Relaxed structures: P63/mmc AuSn(10-10) on P-6m2 TaN(10-10)

2 cells of AuSn(10-10) on 6 of TaN(10-10), with [0001] along [0001]; the film is strained by +3.1% and +1.4% in the plane and −2.9% along its normal. The learned potential PET-MAD placed the film on the substrate, for up to three pairs of terminations. DFT then relaxed up to 6 Å on each side of the interface, with the rest of the substrate held and the rest of the film rigid, and the same atoms of each slab alone.

The strained slab of P63/mmc AuSn(10-10) alone (16 Au and 16 Sn atoms), relaxed in r2SCAN+rVV10:
32
Lattice="5.7615 0 0 0 8.7915 0 0 0 25.92" pbc="T T F"
Sn 4.301 2.213 6.48
Sn 4.301 6.609 6.48
Au 2.854 0.015 7.596
Au 5.747 0.015 7.597
Au 2.854 4.411 7.596
Au 5.747 4.411 7.597
Sn 1.42 2.212 8.591
Sn 1.42 6.608 8.591
Sn 4.299 0.008 10.046
Sn 4.299 4.404 10.046
Au 2.839 2.206 11.143
Au 5.759 2.206 11.142
Au 2.839 6.601 11.143
Au 5.759 6.601 11.142
Sn 1.417 0.007 12.297
Sn 1.417 4.403 12.297
Sn 4.298 2.203 13.603
Sn 4.298 6.599 13.603
Au 2.86 0.007 14.772
Au 5.742 0.007 14.772
Au 2.86 4.403 14.772
Au 5.742 4.403 14.772
Sn 1.418 2.206 15.849
Sn 1.418 6.601 15.849
Sn 4.304 0.014 17.296
Sn 4.304 4.41 17.296
Au 2.869 2.214 18.311
Au 5.731 2.211 18.316
Au 2.869 6.61 18.311
Au 5.731 6.607 18.316
Sn 1.421 0.017 19.38
Sn 1.421 4.413 19.38
